Relaxed structures from a DFT study of one Au atom on free-standing pristine monolayer 1H-WSe2, at 2% biaxial tension

They can include metastable forms and reference structures, such as a clean host or a free molecule. Learned potentials proposed many of the starting structures, and made any amorphous part.

A slab (AuSe54W27, net moment 1 μB), relaxed in r2SCAN+rVV10:
82
Lattice="15.1432 8.743 0 -15.1432 8.743 0 0 0 17" pbc="T T F"
Se -1.683 0.972 5.825
Se 1.682 0.972 5.825
Se -6.731 3.886 5.819
Se -3.366 3.889 5.817
Se 0 3.884 5.824
Se 3.365 3.889 5.819
Se 6.73 3.886 5.819
Se -11.781 6.802 5.824
Se -8.416 6.8 5.82
Se -5.049 6.801 5.817
Se -1.682 6.798 5.821
Se 1.682 6.798 5.821
Se 5.048 6.801 5.819
Se 8.413 6.801 5.821
Se 11.779 6.801 5.823
Se -10.094 9.714 5.817
Se -6.731 9.715 5.818
Se -3.367 9.713 5.816
Se -0.001 9.714 5.817
Se 3.365 9.714 5.818
Se 6.729 9.715 5.818
Se 10.092 9.713 5.817
Se -5.048 12.63 5.82
Se -1.686 12.627 5.816
Se 1.685 12.627 5.816
Se 5.046 12.63 5.82
Se -0.001 15.543 5.824
W -3.376 1.948 7.456
W 0 1.943 7.471
W 3.373 1.947 7.457
W -8.414 4.857 7.462
W -5.049 4.859 7.461
W -1.683 4.855 7.466
W 1.681 4.856 7.466
W 5.049 4.86 7.463
W 8.412 4.857 7.463
W -13.463 7.773 7.471
W -10.097 7.773 7.465
W -6.731 7.772 7.461
W -3.367 7.771 7.461
W 0 7.772 7.462
W 3.365 7.772 7.462
W 6.73 7.773 7.462
W 10.096 7.772 7.465
W 13.46 7.771 7.47
W -8.412 10.686 7.461
W -5.048 10.685 7.461
W -1.685 10.684 7.46
W 1.683 10.685 7.46
W 5.047 10.686 7.461
W 8.411 10.685 7.461
W -3.365 13.601 7.464
W 0 13.59 7.455
W 3.363 13.601 7.465
Se -1.679 0.969 9.112
Se 1.678 0.969 9.115
Se -6.731 3.886 9.104
Se -3.369 3.887 9.105
Se -0.001 3.887 9.114
Se 3.367 3.887 9.106
Se 6.73 3.886 9.105
Se -11.778 6.8 9.112
Se -8.413 6.8 9.105
Se -5.049 6.801 9.104
Se -1.684 6.801 9.105
Se 1.682 6.802 9.106
Se 5.048 6.802 9.106
Se 8.412 6.8 9.106
Se 11.777 6.799 9.112
Se -10.093 9.716 9.106
Se -6.731 9.715 9.104
Se -3.366 9.714 9.104
Se -0.001 9.715 9.103
Se 3.364 9.715 9.105
Se 6.729 9.716 9.106
Se 10.092 9.716 9.105
Se -5.048 12.627 9.105
Se -1.683 12.626 9.104
Se 1.681 12.626 9.105
Se 5.047 12.628 9.105
Se -0.001 15.547 9.112
Au 15.1 8.727 11.184

A slab (AuSe54W27, net moment 1 μB), relaxed in r2SCAN+rVV10:
82
Lattice="15.1432 8.743 0 -15.1432 8.743 0 0 0 17" pbc="T T F"
Se 1.679 0.97 5.763
Se -3.371 3.885 5.753
Se -0.007 3.885 5.753
Se 3.364 3.888 5.75
Se 6.728 3.885 5.755
Se -8.42 6.799 5.756
Se -5.054 6.799 5.753
Se -1.688 6.797 5.755
Se 1.678 6.795 5.756
Se 5.045 6.8 5.753
Se 8.41 6.799 5.755
Se 11.776 6.799 5.759
Se -10.094 9.713 5.75
Se -6.732 9.713 5.753
Se -3.37 9.711 5.754
Se -0.005 9.71 5.753
Se 3.361 9.711 5.753
Se 6.725 9.713 5.754
Se 10.087 9.711 5.752
Se 13.452 9.71 5.752
Se -5.051 12.628 5.755
Se -1.69 12.624 5.752
Se 1.679 12.625 5.753
Se 5.042 12.626 5.755
Se 8.407 12.628 5.753
Se -0.009 15.538 5.752
Se 3.36 15.539 5.753
W -0.018 1.944 7.397
W 3.378 1.951 7.39
W -5.054 4.856 7.396
W -1.687 4.855 7.398
W 1.678 4.851 7.399
W 5.045 4.859 7.397
W 8.41 4.856 7.398
W -10.104 7.772 7.399
W -6.735 7.771 7.397
W -3.371 7.769 7.397
W -0.006 7.769 7.397
W 3.362 7.769 7.397
W 6.727 7.77 7.397
W 10.091 7.771 7.399
W 13.459 7.771 7.403
W -8.413 10.683 7.397
W -5.051 10.684 7.397
W -1.687 10.682 7.396
W 1.678 10.682 7.396
W 5.042 10.683 7.397
W 8.407 10.685 7.396
W 11.768 10.683 7.392
W -3.369 13.598 7.399
W -0.008 13.594 7.392
W 3.36 13.599 7.398
W 6.724 13.598 7.397
W 1.674 16.499 7.397
Se 1.663 0.961 9.02
Se -3.372 3.883 9.038
Se -0.007 3.883 9.045
Se 3.365 3.888 9.041
Se 6.728 3.885 9.039
Se -8.419 6.799 9.039
Se -5.053 6.798 9.04
Se -1.688 6.798 9.041
Se 1.678 6.796 9.039
Se 5.045 6.8 9.041
Se 8.409 6.799 9.041
Se 11.773 6.798 9.043
Se -10.095 9.714 9.041
Se -6.732 9.713 9.041
Se -3.369 9.712 9.04
Se -0.005 9.711 9.04
Se 3.36 9.712 9.04
Se 6.725 9.713 9.04
Se 10.089 9.714 9.04
Se 13.452 9.715 9.046
Se -5.051 12.627 9.041
Se -1.687 12.624 9.04
Se 1.676 12.625 9.038
Se 5.042 12.626 9.041
Se 8.407 12.627 9.04
Se -0.005 15.537 9.046
Se 3.359 15.54 9.045
Au 0.626 0.362 11.25

A slab (AuSe54W27, net moment 1 μB), relaxed in r2SCAN+rVV10:
82
Lattice="15.1432 8.743 0 -15.1432 8.743 0 0 0 17" pbc="T T F"
Se -1.684 0.973 5.763
Se 1.681 0.973 5.763
Se -3.367 3.887 5.762
Se -0.001 3.88 5.769
Se 3.365 3.887 5.762
Se -11.778 6.798 5.764
Se -8.415 6.798 5.765
Se -5.05 6.798 5.764
Se -1.684 6.795 5.765
Se 1.681 6.795 5.765
Se 5.048 6.798 5.764
Se 8.412 6.798 5.765
Se 11.775 6.798 5.765
Se -10.094 9.712 5.763
Se -6.73 9.712 5.764
Se -3.367 9.709 5.764
Se -0.001 9.709 5.765
Se 3.365 9.709 5.764
Se 6.728 9.712 5.764
Se 10.092 9.712 5.764
Se -8.412 12.627 5.764
Se -5.047 12.627 5.767
Se -1.686 12.621 5.761
Se 1.683 12.621 5.761
Se 5.044 12.627 5.767
Se 8.41 12.627 5.764
Se -0.001 15.539 5.774
W -3.369 1.945 7.402
W -0.001 1.937 7.414
W 3.367 1.945 7.402
W -5.051 4.855 7.407
W -1.685 4.853 7.409
W 1.682 4.854 7.409
W 5.048 4.855 7.407
W 8.412 4.856 7.408
W -13.454 7.778 7.408
W -10.097 7.769 7.409
W -6.732 7.77 7.408
W -3.367 7.768 7.408
W -0.001 7.766 7.408
W 3.364 7.767 7.408
W 6.729 7.77 7.408
W 10.095 7.769 7.409
W 13.451 7.778 7.408
W -8.412 10.684 7.407
W -5.048 10.682 7.408
W -1.686 10.68 7.407
W 1.684 10.68 7.407
W 5.045 10.682 7.408
W 8.41 10.684 7.407
W -3.363 13.6 7.409
W -0.001 13.578 7.401
W 3.36 13.6 7.409
W 6.729 13.599 7.408
Se -10.096 9.714 9.049
Se -0.001 9.709 9.05
Se 10.094 9.714 9.049
Se -5.048 12.627 9.05
Se 5.045 12.627 9.05
Se -0.001 15.558 9.035
Se -3.369 3.884 9.05
Se -0.001 3.883 9.054
Se 3.366 3.884 9.05
Se -11.779 6.8 9.056
Se -8.414 6.798 9.051
Se -5.05 6.797 9.05
Se -1.684 6.796 9.051
Se 1.682 6.796 9.051
Se 5.047 6.797 9.05
Se 8.411 6.798 9.051
Se 11.776 6.799 9.056
Se -13.458 9.714 9.057
Se -6.731 9.712 9.051
Se -3.367 9.709 9.051
Se 3.365 9.709 9.051
Se 6.729 9.713 9.051
Se 13.456 9.714 9.057
Se -8.413 12.626 9.05
Se -1.685 12.62 9.051
Se 1.683 12.62 9.051
Se 8.411 12.626 9.05
Au 0.014 16.833 11.239

A slab (AuSe54W27, net moment 1 μB), relaxed in r2SCAN+rVV10:
82
Lattice="15.1432 8.743 0 -15.1432 8.743 0 0 0 17" pbc="T T F"
Se -3.385 3.871 5.755
Se -0.015 3.87 5.768
Se 3.355 3.867 5.757
Se -8.429 6.785 5.76
Se -5.065 6.785 5.76
Se -1.701 6.788 5.755
Se 1.67 6.785 5.758
Se 5.034 6.786 5.758
Se 8.4 6.785 5.758
Se -13.471 9.696 5.757
Se -10.113 9.7 5.763
Se -6.747 9.699 5.76
Se -3.381 9.7 5.758
Se -0.015 9.696 5.761
Se 3.351 9.698 5.76
Se 6.717 9.699 5.758
Se 10.083 9.7 5.761
Se 13.446 9.696 5.758
Se -8.424 12.612 5.757
Se -5.061 12.613 5.759
Se -1.697 12.611 5.758
Se 1.668 12.611 5.758
Se 5.033 12.612 5.759
Se 8.396 12.613 5.758
Se -3.379 15.527 5.76
Se -0.016 15.525 5.758
Se 3.353 15.524 5.757
W -0.011 1.914 7.402
W -5.066 4.841 7.402
W 1.681 4.844 7.402
W 5.038 4.841 7.397
W -1.714 4.851 7.395
W -10.111 7.755 7.403
W -6.747 7.757 7.403
W -3.382 7.759 7.402
W -0.015 7.751 7.404
W 3.35 7.755 7.403
W 6.718 7.757 7.401
W 10.082 7.755 7.402
W -11.795 10.671 7.408
W -8.428 10.671 7.403
W -5.063 10.671 7.402
W -1.698 10.669 7.402
W 1.669 10.669 7.402
W 5.034 10.669 7.402
W 8.398 10.671 7.402
W 11.768 10.672 7.404
W -6.744 13.585 7.401
W -3.379 13.584 7.402
W -0.015 13.582 7.401
W 3.35 13.583 7.401
W 6.715 13.585 7.402
W -1.697 16.499 7.403
W 1.671 16.494 7.397
Se -3.385 3.872 9.046
Se 0.001 3.861 9.027
Se -8.429 6.784 9.046
Se -5.065 6.785 9.044
Se -1.701 6.788 9.046
Se 5.036 6.783 9.043
Se 8.399 6.785 9.045
Se -10.11 9.698 9.048
Se -6.746 9.699 9.046
Se -3.381 9.701 9.046
Se -0.015 9.697 9.044
Se 3.351 9.698 9.045
Se 6.717 9.698 9.045
Se 10.082 9.699 9.044
Se -8.426 12.614 9.045
Se -5.062 12.614 9.045
Se -1.697 12.612 9.045
Se 1.668 12.612 9.045
Se 5.033 12.612 9.045
Se 8.396 12.613 9.046
Se -3.379 15.526 9.046
Se -0.013 15.525 9.043
Se 3.35 15.525 9.045
Se 3.355 3.872 9.051
Se 1.67 6.783 9.05
Se -13.475 9.694 9.051
Se 13.448 9.697 9.05
Au 1.072 3.248 11.245

A slab (AuSe54W27, net moment 1 μB), relaxed in r2SCAN+rVV10:
82
Lattice="15.1432 8.743 0 -15.1432 8.743 0 0 0 17" pbc="T T F"
Se -3.368 3.87 5.757
Se -0.001 3.875 5.756
Se 3.364 3.875 5.756
Se -8.416 6.786 5.76
Se -5.051 6.786 5.757
Se -1.685 6.788 5.756
Se 1.681 6.782 5.762
Se 5.048 6.788 5.756
Se 8.414 6.785 5.757
Se -13.462 9.698 5.767
Se -10.095 9.7 5.757
Se -6.732 9.7 5.759
Se -3.367 9.7 5.758
Se -0.001 9.697 5.758
Se 3.364 9.697 5.758
Se 6.73 9.7 5.758
Se 10.095 9.7 5.758
Se 13.458 9.7 5.757
Se -8.412 12.613 5.757
Se -5.048 12.614 5.757
Se -1.685 12.611 5.757
Se 1.682 12.611 5.759
Se 5.048 12.611 5.757
Se 8.411 12.614 5.757
Se -3.364 15.529 5.76
Se -0.003 15.522 5.754
Se 3.366 15.522 5.754
W -0.01 1.937 7.401
W -5.051 4.843 7.4
W -1.686 4.846 7.396
W 1.681 4.839 7.407
W 5.049 4.846 7.396
W -10.101 7.758 7.403
W -6.732 7.757 7.401
W -3.368 7.757 7.4
W -0.002 7.755 7.402
W 3.365 7.755 7.402
W 6.731 7.757 7.4
W 10.095 7.757 7.401
W -11.77 10.68 7.401
W -8.415 10.67 7.402
W -5.049 10.672 7.401
W -1.684 10.669 7.401
W 1.681 10.668 7.402
W 5.047 10.669 7.401
W 8.412 10.672 7.401
W 11.777 10.67 7.402
W -6.73 13.586 7.4
W -3.365 13.584 7.401
W -0.004 13.581 7.401
W 3.367 13.581 7.401
W 6.728 13.584 7.401
W -1.68 16.501 7.402
W 1.681 16.479 7.394
Se 1.681 0.974 9.025
Se -3.367 3.873 9.042
Se -0.005 3.872 9.05
Se 3.368 3.873 9.05
Se -8.415 6.785 9.043
Se -5.05 6.785 9.044
Se -1.686 6.785 9.044
Se 1.681 6.785 9.047
Se 5.049 6.785 9.044
Se 8.413 6.785 9.044
Se -10.096 9.701 9.049
Se -6.731 9.7 9.045
Se -3.367 9.699 9.044
Se -0.001 9.698 9.045
Se 3.364 9.698 9.045
Se 6.73 9.699 9.044
Se 10.094 9.7 9.044
Se 13.459 9.701 9.049
Se -8.414 12.616 9.042
Se -5.049 12.614 9.044
Se -1.685 12.611 9.045
Se 1.681 12.611 9.043
Se 5.048 12.611 9.045
Se 8.411 12.614 9.044
Se -3.365 15.528 9.043
Se -0.003 15.522 9.045
Se 3.365 15.522 9.045
Au 1.683 2.198 11.246

A slab (AuSe54W27, net moment 1 μB), relaxed in r2SCAN+rVV10:
82
Lattice="15.1432 8.743 0 -15.1432 8.743 0 0 0 17" pbc="T T F"
Se 8.26 6.667 6.632
Se -3.366 4.126 6.655
Se 5.017 6.737 6.711
Se -8.393 6.769 6.719
Se 1.69 6.801 6.723
Se -5.054 6.877 6.694
Se -1.655 6.883 6.72
Se -6.764 9.709 6.704
Se 0.033 9.735 6.717
Se 3.433 9.663 6.698
Se 6.797 9.665 6.712
Se -3.358 9.755 6.714
Se 1.804 12.537 6.747
Se -8.483 12.55 6.724
Se -5.11 12.587 6.711
Se 5.119 12.576 6.726
Se 8.461 12.597 6.71
Se -1.71 1.238 6.832
Se 3.318 3.822 6.766
Se 0.008 3.953 6.768
Se 10.227 9.618 6.821
Se -10.151 9.66 6.762
Se -1.65 12.657 6.789
Se -3.442 15.478 6.801
Se 3.426 15.474 6.771
Se -13.529 9.619 6.947
Se 0.11 15.389 6.984
W -3.374 2.38 8.404
W -8.347 4.818 8.361
W 5.011 4.809 8.376
W 1.677 4.899 8.406
W -5.055 4.958 8.353
W -1.681 4.984 8.395
W 9.794 7.49 8.39
W -10.044 7.705 8.403
W 3.382 7.745 8.356
W 6.703 7.702 8.356
W -6.731 7.787 8.35
W -3.365 7.828 8.353
W 0.03 7.816 8.366
W -8.445 10.628 8.374
W 1.775 10.604 8.366
W 5.116 10.619 8.354
W 8.467 10.648 8.359
W -11.781 10.65 8.446
W -5.084 10.668 8.359
W -1.663 10.685 8.372
W 0.17 13.434 8.44
W -6.816 13.536 8.369
W -3.466 13.487 8.402
W 3.477 13.525 8.409
W -0.002 2.161 8.537
W 12.133 8.567 8.487
W 1.893 16.335 8.568
Au -0.509 17.135 9.384
Se -6.68 3.857 9.999
Se -8.339 6.754 10.017
Se 1.701 6.849 10.025
Se 5.019 6.757 10.009
Se -5.057 6.885 10.003
Se -1.67 6.922 10.018
Se 10.171 9.617 9.966
Se -6.748 9.696 10.012
Se -3.37 9.741 10.004
Se 0.036 9.727 10.015
Se 3.448 9.652 10.013
Se 6.79 9.663 9.997
Se 5.161 12.542 10.017
Se -8.474 12.554 10.019
Se -5.139 12.556 10.039
Se -1.679 12.61 10.015
Se 3.353 3.884 10.05
Se 0.008 4.094 10.118
Se -3.412 4.191 10.102
Se 8.226 6.663 10.106
Se -10.077 9.658 10.051
Se 1.855 12.452 10.059
Se -3.54 15.416 10.079
Se 3.587 15.405 10.136
Se -13.373 9.718 10.174
Se -1.875 1.488 10.272
Se 0.405 15.084 10.368

A slab (AuSe54W27, net moment 1 μB), relaxed in r2SCAN+rVV10:
82
Lattice="15.1432 8.743 0 -15.1432 8.743 0 0 0 17" pbc="T T F"
Au 0.588 0.366 5.754
Se -0.001 15.539 7.95
Se -1.686 0.975 7.951
Se 1.666 0.963 7.974
Se -6.732 3.887 7.957
Se -3.368 3.885 7.959
Se -0.004 3.884 7.951
Se 3.368 3.889 7.956
Se 6.731 3.887 7.956
Se -8.415 6.801 7.957
Se -5.05 6.8 7.956
Se -1.684 6.799 7.956
Se 1.681 6.798 7.956
Se 5.048 6.802 7.955
Se 8.412 6.801 7.955
Se 11.777 6.801 7.952
Se -10.092 9.716 7.955
Se -6.729 9.715 7.955
Se -3.366 9.714 7.956
Se -0.001 9.713 7.956
Se 3.363 9.714 7.956
Se 6.729 9.715 7.956
Se 10.093 9.716 7.956
Se -5.048 12.629 7.954
Se -1.683 12.627 7.956
Se 1.68 12.627 7.957
Se 5.046 12.628 7.955
Se 3.363 15.541 7.952
W -0.013 1.946 9.601
W 3.381 1.952 9.606
W -5.05 4.859 9.601
W -1.683 4.856 9.599
W 1.681 4.853 9.598
W 5.049 4.861 9.599
W 8.414 4.858 9.598
W -10.1 7.774 9.598
W -6.731 7.773 9.599
W -3.367 7.771 9.599
W -0.002 7.771 9.599
W 3.365 7.771 9.598
W 6.73 7.773 9.598
W 10.095 7.773 9.597
W 13.462 7.773 9.592
W -8.411 10.686 9.599
W -5.048 10.687 9.598
W -1.684 10.684 9.6
W 1.681 10.684 9.6
W 5.046 10.685 9.599
W 8.41 10.687 9.6
W 11.772 10.686 9.605
W -3.366 13.6 9.597
W -0.003 13.596 9.604
W 3.364 13.6 9.598
W 6.728 13.6 9.599
W 1.677 16.503 9.599
Se 1.683 0.972 11.234
Se -6.733 3.887 11.243
Se -3.367 3.887 11.244
Se -0.003 3.887 11.244
Se 3.368 3.89 11.245
Se 6.732 3.887 11.241
Se -8.416 6.801 11.24
Se -5.05 6.801 11.243
Se -1.684 6.799 11.241
Se 1.681 6.798 11.24
Se 5.048 6.802 11.242
Se 8.414 6.801 11.241
Se 11.779 6.802 11.237
Se -10.091 9.716 11.246
Se -6.729 9.715 11.242
Se -3.367 9.714 11.242
Se -0.001 9.713 11.243
Se 3.364 9.713 11.242
Se 6.728 9.715 11.242
Se 10.091 9.713 11.244
Se 13.455 9.712 11.245
Se -5.047 12.63 11.241
Se -1.686 12.627 11.243
Se 1.682 12.627 11.243
Se 5.046 12.628 11.241
Se -0.005 15.541 11.244
Se 3.364 15.541 11.242

A slab (AuSe54W27, net moment 1 μB), relaxed in r2SCAN+rVV10:
82
Lattice="15.1432 8.743 0 -15.1432 8.743 0 0 0 17" pbc="T T F"
Se 0.409 15.088 6.631
Se -1.871 1.496 6.724
Se -13.368 9.725 6.825
Se 0.012 4.101 6.882
Se -3.409 4.198 6.899
Se 8.229 6.668 6.896
Se 1.859 12.457 6.942
Se -3.537 15.419 6.92
Se 3.591 15.41 6.865
Se -6.676 3.862 7.003
Se 3.358 3.89 6.951
Se -8.335 6.759 6.985
Se 5.023 6.763 6.993
Se -5.054 6.891 7
Se -1.666 6.928 6.984
Se 1.705 6.855 6.977
Se 10.174 9.622 7.033
Se -10.072 9.663 6.95
Se -6.744 9.7 6.99
Se -3.366 9.746 6.998
Se 0.039 9.733 6.987
Se 3.451 9.658 6.99
Se 6.794 9.668 7.005
Se 5.165 12.547 6.985
Se -8.47 12.559 6.984
Se -5.136 12.56 6.962
Se -1.676 12.614 6.986
Au -0.505 17.142 7.607
W 1.897 16.342 8.431
W 0.004 2.167 8.461
W 12.138 8.572 8.509
W -3.369 2.385 8.595
W -8.344 4.823 8.642
W 5.015 4.815 8.626
W 1.681 4.905 8.595
W -5.051 4.963 8.649
W -1.677 4.989 8.606
W 9.798 7.495 8.61
W -10.04 7.71 8.598
W 6.707 7.708 8.646
W -3.361 7.833 8.649
W 0.034 7.822 8.636
W 3.386 7.75 8.646
W -8.441 10.633 8.628
W 1.778 10.61 8.636
W 5.119 10.624 8.648
W -11.776 10.656 8.554
W -5.08 10.673 8.644
W -1.659 10.691 8.63
W 8.472 10.652 8.642
W 0.174 13.44 8.56
W -6.812 13.541 8.633
W -3.463 13.492 8.598
W 3.48 13.53 8.592
W -6.728 7.792 8.653
Se 0.113 15.396 10.014
Se -13.525 9.625 10.053
Se -1.704 1.242 10.165
Se 3.322 3.828 10.235
Se 0.011 3.958 10.231
Se 10.233 9.622 10.179
Se -10.147 9.665 10.24
Se -1.646 12.663 10.212
Se -3.436 15.483 10.197
Se 3.428 15.48 10.229
Se -6.679 3.858 10.291
Se -3.362 4.13 10.345
Se 5.021 6.742 10.291
Se -8.39 6.774 10.283
Se 1.693 6.806 10.279
Se -5.05 6.882 10.309
Se -1.652 6.888 10.282
Se -6.76 9.714 10.299
Se 0.036 9.74 10.285
Se 3.436 9.668 10.304
Se 6.801 9.67 10.29
Se -3.354 9.759 10.289
Se 1.807 12.543 10.254
Se -8.479 12.556 10.278
Se -5.106 12.593 10.291
Se 5.122 12.582 10.276
Se 8.265 6.673 10.369
